Relaxed structures from a DFT study of Sn on Ge's site at the 90° Shockley partial in Ge (Fd-3m)

They can include metastable forms and reference structures, such as a clean host or a free molecule. Learned potentials proposed many of the starting structures, and made any amorphous part.

The defect in the dipole's cell (Ge575Sn), relaxed in r2SCAN:
576
Lattice="19.6666 -19.7399 -0.006 21.9507 19.7399 -0.0039 0 0 16.0607" pbc="T T T"
Ge 24.107 -13.558 0.039
Ge 19.502 -12.733 0.038
Ge 26.373 -12.69 0.027
Ge 12.457 -10.279 0.037
Ge 19.466 -10.272 -0.007
Ge 14.796 -9.446 0
Ge 32.079 6.054 0.047
Ge 22.743 10.288 -0.006
Ge 29.752 10.295 0.034
Ge 15.837 12.699 0.031
Ge 22.709 12.75 0.039
Ge 18.103 13.57 0.042
Ge 21.94 -16.853 0.103
Ge 17.305 -16.015 0.09
Ge 17.191 -13.555 0.05
Ge 7.799 -6.941 0.058
Ge 10.131 -6.038 0.052
Ge 10.119 -3.516 0.073
Ge 33.171 -3.025 0.106
Ge 5.274 -2.867 0.117
Ge 36.954 2.881 0.102
Ge 9.039 3.028 0.116
Ge 32.089 3.532 0.074
Ge 4.542 3.729 0.102
Ge 34.413 6.957 0.053
Ge 25.021 13.572 0.05
Ge 18.002 16.023 0.099
Ge 24.917 16.033 0.097
Ge 20.271 16.868 0.105
Ge 39.626 -0.411 0.197
Ge 2.584 0.425 0.205
Ge 4.939 -0.407 0.271
Ge 37.272 0.42 0.265
Ge 32.723 -0.647 0.543
Ge 9.485 0.65 0.55
Ge 30.342 -0.704 1.461
Ge 11.861 0.667 1.491
Ge 29.901 -3.076 1.838
Ge 16.445 -0.414 1.761
Ge 23.394 -0.403 1.818
Ge 18.806 0.415 1.823
Ge 25.754 0.422 1.754
Ge 28.42 3.678 1.803
Ge 29.777 -10.227 1.933
Ge 32.09 -7.095 1.926
Ge 25.227 -6.992 1.935
Ge 20.665 -6.161 1.939
Ge 27.528 -6.192 1.91
Ge 27.582 -3.755 1.868
Ge 20.774 -3.699 1.895
Ge 13.729 -3.627 1.898
Ge 16.132 -2.862 1.89
Ge 23.106 -2.857 1.883
Ge 19.096 2.867 1.886
Ge 26.046 2.877 1.871
Ge 12.306 3.048 1.862
Ge 21.428 3.711 1.896
Ge 14.619 3.753 1.875
Ge 28.533 6.148 1.938
Ge 14.679 6.192 1.916
Ge 21.541 6.173 1.939
Ge 16.978 6.998 1.939
Ge 23.871 7.001 1.95
Ge 10.121 7.099 1.934
Ge 12.434 10.231 1.938
Ge 22.958 -12.731 2.04
Ge 15.975 -10.266 2.012
Ge 22.918 -10.276 1.993
Ge 18.304 -9.451 1.996
Ge 11.29 -9.418 2.046
Ge 25.209 -9.436 1.978
Ge 18.336 -6.986 1.951
Ge 11.304 -6.909 2.046
Ge 34.359 -6.247 2.039
Ge 13.664 -6.112 1.959
Ge 7.851 6.256 2.046
Ge 30.906 6.92 2.043
Ge 17 9.443 1.982
Ge 30.92 9.432 2.044
Ge 23.906 9.467 1.996
Ge 19.29 10.287 1.995
Ge 26.235 10.286 2.01
Ge 19.251 12.743 2.043
Ge 18.486 -16.845 2.111
Ge 20.776 -16.016 2.102
Ge 13.678 -13.579 2.069
Ge 20.666 -13.56 2.053
Ge 16.002 -12.739 2.052
Ge 6.586 -6.143 2.071
Ge 34.299 -3.815 2.104
Ge 6.506 -3.668 2.111
Ge 36.52 -2.884 2.112
Ge 8.825 -2.767 2.121
Ge 33.427 2.785 2.102
Ge 5.688 2.896 2.121
Ge 35.734 3.685 2.092
Ge 7.91 3.825 2.112
Ge 26.21 12.759 2.052
Ge 21.544 13.574 2.054
Ge 21.436 16.031 2.104
Ge 23.727 16.861 2.113
Ge 1.471 -0.415 2.206
Ge 40.74 0.431 2.198
Ge 36.159 -0.432 2.297
Ge 6.049 0.445 2.302
Ge 8.429 -0.325 2.487
Ge 33.778 0.338 2.478
Ge 29.257 0.191 3.547
Ge 12.927 -0.311 3.573
Ge 26.853 -0.445 3.737
Ge 15.326 0.425 3.744
Ge 19.925 -0.417 3.836
Ge 22.278 0.43 3.835
Ge 28.63 -9.446 3.942
Ge 28.632 -7.027 3.924
Ge 30.948 -6.328 3.922
Ge 24.112 -6.154 3.938
Ge 30.951 -3.927 3.887
Ge 17.283 -3.694 3.904
Ge 24.209 -3.698 3.894
Ge 19.643 -2.871 3.9
Ge 26.524 -2.883 3.869
Ge 12.558 -2.76 3.897
Sn 29.683 2.767 3.903
Ge 15.668 2.871 3.873
Ge 22.562 2.885 3.9
Ge 17.985 3.698 3.897
Ge 24.922 3.712 3.903
Ge 11.257 3.931 3.895
Ge 18.091 6.157 3.941
Ge 11.262 6.333 3.93
Ge 13.578 7.033 3.928
Ge 13.58 9.451 3.948
Ge 26.373 -12.69 4.042
Ge 19.464 -10.273 4.009
Ge 26.34 -10.256 3.991
Ge 14.804 -9.437 4.015
Ge 21.775 -9.448 3.995
Ge 14.83 -6.955 3.972
Ge 21.803 -6.989 3.952
Ge 17.182 -6.159 3.954
Ge 25.026 6.178 3.953
Ge 20.401 6.997 3.952
Ge 27.38 6.976 3.969
Ge 20.433 9.458 3.997
Ge 27.412 9.461 4.013
Ge 15.869 10.265 3.994
Ge 22.744 10.287 4.009
Ge 29.753 10.293 4.05
Ge 15.837 12.699 4.046
Ge 21.939 -16.854 4.118
Ge 17.297 -16.016 4.112
Ge 17.189 -13.555 4.066
Ge 24.107 -13.558 4.055
Ge 19.5 -12.735 4.054
Ge 12.467 -10.264 4.052
Ge 7.798 -6.942 4.073
Ge 10.131 -6.039 4.067
Ge 10.119 -3.516 4.088
Ge 33.167 -3.013 4.121
Ge 5.274 -2.867 4.133
Ge 36.943 2.882 4.128
Ge 9.039 3.028 4.131
Ge 32.231 3.573 4.099
Ge 4.541 3.729 4.117
Ge 32.105 6.079 4.067
Ge 34.428 6.979 4.069
Ge 22.71 12.749 4.055
Ge 18.103 13.57 4.057
Ge 25.021 13.572 4.065
Ge 18.002 16.024 4.114
Ge 24.917 16.032 4.111
Ge 20.271 16.868 4.12
Ge 39.626 -0.41 4.212
Ge 2.584 0.425 4.22
Ge 4.939 -0.407 4.286
Ge 37.271 0.421 4.28
Ge 32.716 -0.634 4.558
Ge 9.486 0.65 4.565
Ge 30.342 -0.69 5.507
Ge 11.861 0.667 5.506
Ge 16.445 -0.414 5.776
Ge 23.397 -0.403 5.836
Ge 18.805 0.415 5.838
Ge 25.759 0.423 5.775
Ge 29.777 -10.227 5.948
Ge 32.089 -7.094 5.942
Ge 27.529 -6.188 5.928
Ge 20.775 -3.698 5.912
Ge 27.587 -3.75 5.887
Ge 13.729 -3.627 5.913
Ge 29.906 -3.064 5.883
Ge 16.132 -2.862 5.905
Ge 23.107 -2.856 5.899
Ge 19.096 2.867 5.9
Ge 26.047 2.879 5.921
Ge 12.306 3.048 5.877
Ge 21.428 3.711 5.912
Ge 14.619 3.753 5.889
Ge 14.679 6.192 5.931
Ge 10.121 7.099 5.949
Ge 15.976 -10.265 6.028
Ge 22.919 -10.275 6.008
Ge 18.305 -9.45 6.012
Ge 25.209 -9.435 5.994
Ge 18.337 -6.985 5.967
Ge 25.228 -6.99 5.952
Ge 20.666 -6.16 5.955
Ge 13.664 -6.111 5.975
Ge 28.421 3.688 6.009
Ge 21.541 6.173 5.955
Ge 28.533 6.156 5.994
Ge 16.978 6.998 5.954
Ge 23.87 7.001 5.967
Ge 17 9.444 5.997
Ge 23.906 9.467 6.012
Ge 12.434 10.233 5.953
Ge 19.29 10.287 6.009
Ge 26.235 10.286 6.026
Ge 18.486 -16.845 6.128
Ge 20.776 -16.016 6.117
Ge 13.681 -13.576 6.088
Ge 20.666 -13.56 6.068
Ge 16.004 -12.737 6.07
Ge 22.958 -12.73 6.056
Ge 11.291 -9.417 6.062
Ge 11.304 -6.908 6.063
Ge 34.358 -6.245 6.052
Ge 6.586 -6.143 6.086
Ge 34.297 -3.812 6.116
Ge 6.506 -3.668 6.126
Ge 36.52 -2.884 6.127
Ge 8.825 -2.767 6.136
Ge 5.688 2.896 6.136
Ge 35.735 3.69 6.135
Ge 7.91 3.825 6.127
Ge 7.851 6.256 6.062
Ge 30.907 6.924 6.062
Ge 30.92 9.435 6.059
Ge 19.252 12.743 6.058
Ge 26.21 12.759 6.066
Ge 21.544 13.574 6.068
Ge 21.436 16.031 6.119
Ge 23.727 16.861 6.127
Ge 1.471 -0.415 6.221
Ge 40.74 0.431 6.213
Ge 33.431 2.789 6.159
Ge 36.163 -0.433 6.311
Ge 6.049 0.445 6.317
Ge 8.429 -0.324 6.502
Ge 33.784 0.336 6.493
Ge 12.927 -0.311 7.588
Ge 29.273 0.322 7.578
Ge 26.877 -0.416 7.758
Ge 15.325 0.425 7.759
Ge 28.632 -7.028 7.94
Ge 30.95 -6.335 7.943
Ge 30.955 -3.937 7.912
Ge 17.282 -3.697 7.919
Ge 24.219 -3.687 7.91
Ge 19.641 -2.872 7.915
Ge 26.538 -2.863 7.885
Ge 12.558 -2.76 7.912
Ge 19.924 -0.418 7.852
Ge 22.276 0.429 7.851
Ge 29.642 2.774 7.938
Ge 15.668 2.87 7.888
Ge 22.549 2.885 7.922
Ge 17.985 3.698 7.912
Ge 24.902 3.712 7.929
Ge 11.257 3.931 7.909
Ge 11.262 6.333 7.945
Ge 13.578 7.033 7.943
Ge 19.467 -10.271 8.025
Ge 26.34 -10.256 8.006
Ge 14.797 -9.445 8.031
Ge 21.777 -9.444 8.011
Ge 28.63 -9.446 7.958
Ge 14.826 -6.961 7.987
Ge 21.807 -6.984 7.968
Ge 17.179 -6.163 7.969
Ge 24.117 -6.146 7.954
Ge 18.09 6.157 7.956
Ge 25.024 6.18 7.971
Ge 20.4 6.998 7.968
Ge 27.374 6.999 7.998
Ge 13.58 9.452 7.962
Ge 20.433 9.458 8.012
Ge 27.408 9.477 8.037
Ge 15.869 10.266 8.009
Ge 22.743 10.288 8.024
Ge 21.94 -16.853 8.134
Ge 17.305 -16.015 8.132
Ge 17.192 -13.554 8.083
Ge 24.107 -13.558 8.07
Ge 19.503 -12.733 8.07
Ge 26.373 -12.69 8.058
Ge 12.457 -10.277 8.068
Ge 7.799 -6.94 8.089
Ge 10.131 -6.037 8.083
Ge 10.119 -3.515 8.104
Ge 33.169 -3.018 8.138
Ge 5.274 -2.867 8.148
Ge 9.039 3.028 8.146
Ge 32.091 3.533 8.102
Ge 4.542 3.73 8.133
Ge 32.08 6.055 8.082
Ge 34.413 6.958 8.085
Ge 29.753 10.296 8.066
Ge 15.836 12.701 8.06
Ge 22.71 12.75 8.07
Ge 18.103 13.571 8.071
Ge 25.021 13.572 8.08
Ge 18.002 16.023 8.129
Ge 24.917 16.033 8.126
Ge 20.271 16.868 8.135
Ge 39.627 -0.411 8.228
Ge 2.584 0.426 8.235
Ge 36.955 2.883 8.151
Ge 4.939 -0.407 8.301
Ge 37.273 0.421 8.295
Ge 32.722 -0.638 8.571
Ge 9.485 0.65 8.58
Ge 30.343 -0.657 9.509
Ge 11.86 0.666 9.521
Ge 16.444 -0.414 9.791
Ge 25.757 0.426 9.789
Ge 27.531 -6.185 9.942
Ge 20.775 -3.698 9.927
Ge 27.589 -3.745 9.901
Ge 13.728 -3.628 9.928
Ge 29.902 -3.039 9.885
Ge 16.131 -2.863 9.92
Ge 23.108 -2.856 9.914
Ge 23.397 -0.403 9.851
Ge 18.804 0.415 9.853
Ge 19.09 2.867 9.918
Ge 26.069 2.875 9.92
Ge 12.305 3.047 9.892
Ge 28.475 3.641 9.942
Ge 21.42 3.712 9.931
Ge 14.618 3.753 9.904
Ge 14.679 6.191 9.945
Ge 15.973 -10.269 10.043
Ge 22.92 -10.274 10.024
Ge 29.777 -10.227 9.963
Ge 18.303 -9.452 10.027
Ge 25.21 -9.432 10.009
Ge 32.091 -7.098 9.96
Ge 18.336 -6.986 9.982
Ge 25.23 -6.987 9.967
Ge 20.666 -6.16 9.97
Ge 13.663 -6.113 9.99
Ge 28.543 6.128 9.989
Ge 21.538 6.175 9.972
Ge 16.978 6.998 9.969
Ge 23.868 7.003 9.983
Ge 10.122 7.099 9.965
Ge 17 9.444 10.011
Ge 23.904 9.469 10.028
Ge 12.435 10.229 9.97
Ge 19.29 10.288 10.024
Ge 26.231 10.294 10.046
Ge 18.49 -16.845 10.146
Ge 20.779 -16.015 10.135
Ge 13.674 -13.583 10.102
Ge 20.667 -13.559 10.084
Ge 16 -12.742 10.084
Ge 22.96 -12.729 10.072
Ge 11.289 -9.419 10.077
Ge 11.303 -6.909 10.078
Ge 34.359 -6.246 10.068
Ge 6.585 -6.141 10.102
Ge 34.299 -3.814 10.133
Ge 6.505 -3.667 10.141
Ge 36.521 -2.883 10.142
Ge 33.385 2.78 10.148
Ge 35.707 3.681 10.135
Ge 7.911 3.825 10.141
Ge 7.851 6.256 10.077
Ge 30.904 6.924 10.076
Ge 30.919 9.435 10.075
Ge 19.252 12.744 10.072
Ge 26.208 12.764 10.085
Ge 21.544 13.575 10.083
Ge 21.436 16.032 10.134
Ge 23.727 16.862 10.142
Ge 8.825 -2.766 10.151
Ge 1.471 -0.414 10.237
Ge 40.741 0.431 10.229
Ge 5.69 2.897 10.15
Ge 36.161 -0.431 10.326
Ge 6.049 0.445 10.332
Ge 8.429 -0.324 10.517
Ge 33.779 0.336 10.509
Ge 12.926 -0.312 11.604
Ge 29.28 0.32 11.596
Ge 26.879 -0.414 11.77
Ge 15.324 0.424 11.774
Ge 30.951 -3.923 11.917
Ge 17.281 -3.697 11.934
Ge 24.22 -3.686 11.925
Ge 19.641 -2.872 11.93
Ge 26.539 -2.861 11.9
Ge 12.557 -2.761 11.928
Ge 19.924 -0.418 11.867
Ge 22.276 0.43 11.865
Ge 29.649 2.771 11.925
Ge 15.664 2.87 11.904
Ge 22.559 2.885 11.93
Ge 17.979 3.698 11.927
Ge 24.919 3.71 11.933
Ge 11.257 3.93 11.925
Ge 19.465 -10.272 12.039
Ge 26.341 -10.255 12.021
Ge 14.795 -9.447 12.046
Ge 21.776 -9.444 12.026
Ge 28.631 -9.445 11.973
Ge 14.825 -6.962 12.002
Ge 21.807 -6.984 11.982
Ge 28.633 -7.026 11.954
Ge 30.948 -6.326 11.952
Ge 17.179 -6.163 11.984
Ge 24.117 -6.145 11.969
Ge 18.088 6.157 11.971
Ge 25.026 6.178 11.983
Ge 11.263 6.332 11.96
Ge 13.579 7.03 11.958
Ge 20.397 6.999 11.983
Ge 27.381 6.979 12
Ge 13.583 9.447 11.976
Ge 20.431 9.46 12.027
Ge 27.411 9.464 12.044
Ge 15.87 10.264 12.024
Ge 22.741 10.29 12.039
Ge 21.944 -16.853 12.148
Ge 17.294 -16.017 12.142
Ge 17.189 -13.556 12.097
Ge 24.108 -13.557 12.085
Ge 19.501 -12.734 12.084
Ge 26.374 -12.689 12.073
Ge 12.456 -10.28 12.083
Ge 7.798 -6.941 12.104
Ge 10.13 -6.039 12.098
Ge 10.118 -3.516 12.119
Ge 32.09 3.529 12.117
Ge 4.545 3.73 12.148
Ge 32.077 6.052 12.095
Ge 34.41 6.955 12.099
Ge 29.751 10.295 12.08
Ge 15.838 12.699 12.075
Ge 22.708 12.751 12.085
Ge 18.103 13.571 12.087
Ge 25.018 13.578 12.096
Ge 18.002 16.024 12.144
Ge 24.916 16.037 12.142
Ge 33.169 -3.018 12.153
Ge 5.274 -2.866 12.163
Ge 39.626 -0.41 12.243
Ge 36.937 2.88 12.157
Ge 9.039 3.028 12.161
Ge 20.272 16.868 12.151
Ge 4.94 -0.406 12.317
Ge 2.585 0.425 12.251
Ge 37.27 0.42 12.311
Ge 32.723 -0.64 12.587
Ge 9.485 0.65 12.595
Ge 30.345 -0.66 13.528
Ge 11.861 0.666 13.537
Ge 16.444 -0.414 13.806
Ge 25.757 0.425 13.802
Ge 20.775 -3.699 13.941
Ge 27.589 -3.746 13.915
Ge 13.728 -3.628 13.943
Ge 29.903 -3.043 13.9
Ge 16.131 -2.863 13.935
Ge 23.107 -2.856 13.928
Ge 23.396 -0.403 13.865
Ge 18.803 0.415 13.867
Ge 19.09 2.867 13.929
Ge 26.07 2.875 13.932
Ge 12.305 3.047 13.908
Ge 28.476 3.64 13.925
Ge 21.42 3.712 13.937
Ge 14.617 3.753 13.921
Ge 22.92 -10.274 14.038
Ge 29.777 -10.228 13.977
Ge 18.303 -9.452 14.041
Ge 25.21 -9.433 14.024
Ge 32.092 -7.101 13.966
Ge 18.335 -6.987 13.997
Ge 25.23 -6.988 13.981
Ge 20.665 -6.161 13.985
Ge 27.531 -6.185 13.957
Ge 13.662 -6.113 14.005
Ge 28.543 6.128 14.002
Ge 14.678 6.191 13.962
Ge 21.538 6.175 13.984
Ge 16.977 6.998 13.985
Ge 23.868 7.003 13.995
Ge 10.122 7.098 13.979
Ge 16.999 9.444 14.027
Ge 23.904 9.469 14.04
Ge 12.436 10.227 13.98
Ge 19.289 10.288 14.04
Ge 20.779 -16.015 14.145
Ge 13.674 -13.584 14.116
Ge 20.667 -13.559 14.098
Ge 15.999 -12.742 14.098
Ge 22.959 -12.729 14.086
Ge 15.973 -10.269 14.058
Ge 11.289 -9.42 14.092
Ge 11.303 -6.91 14.092
Ge 34.36 -6.248 14.082
Ge 6.585 -6.142 14.117
Ge 34.3 -3.817 14.146
Ge 7.851 6.255 14.092
Ge 30.903 6.924 14.089
Ge 30.919 9.434 14.089
Ge 26.231 10.294 14.051
Ge 19.251 12.744 14.088
Ge 26.208 12.764 14.094
Ge 21.544 13.575 14.099
Ge 21.436 16.031 14.15
Ge 18.49 -16.845 14.154
Ge 6.506 -3.667 14.156
Ge 36.521 -2.884 14.157
Ge 8.825 -2.767 14.166
Ge 40.74 0.431 14.244
Ge 33.384 2.779 14.166
Ge 5.69 2.896 14.167
Ge 35.705 3.68 14.151
Ge 7.911 3.824 14.157
Ge 23.727 16.862 14.159
Ge 1.471 -0.415 14.252
Ge 36.16 -0.432 14.343
Ge 6.049 0.445 14.348
Ge 8.429 -0.324 14.532
Ge 33.777 0.334 14.526
Ge 12.927 -0.311 15.619
Ge 29.276 0.317 15.612
Ge 26.876 -0.417 15.784
Ge 15.325 0.425 15.789
Ge 30.959 -3.944 15.921
Ge 17.281 -3.697 15.949
Ge 24.218 -3.688 15.94
Ge 19.641 -2.872 15.945
Ge 26.536 -2.864 15.914
Ge 12.558 -2.76 15.943
Ge 19.923 -0.418 15.88
Ge 22.274 0.429 15.878
Ge 29.643 2.773 15.914
Ge 15.668 2.87 15.92
Ge 22.549 2.885 15.938
Ge 17.985 3.698 15.943
Ge 24.903 3.712 15.936
Ge 11.257 3.931 15.941
Ge 26.34 -10.257 16.036
Ge 21.776 -9.445 16.04
Ge 28.63 -9.448 15.987
Ge 14.825 -6.962 16.017
Ge 21.806 -6.985 15.997
Ge 28.632 -7.03 15.968
Ge 30.952 -6.341 15.961
Ge 17.179 -6.163 15.999
Ge 24.116 -6.147 15.984
Ge 18.09 6.157 15.987
Ge 25.025 6.179 15.995
Ge 11.262 6.332 15.976
Ge 13.578 7.033 15.974
Ge 20.4 6.998 15.998
Ge 27.374 6.998 16.003
Ge 13.58 9.451 15.993
Ge 20.432 9.458 16.042
Ge 15.869 10.265 16.04
Ge 27.408 9.476 16.051
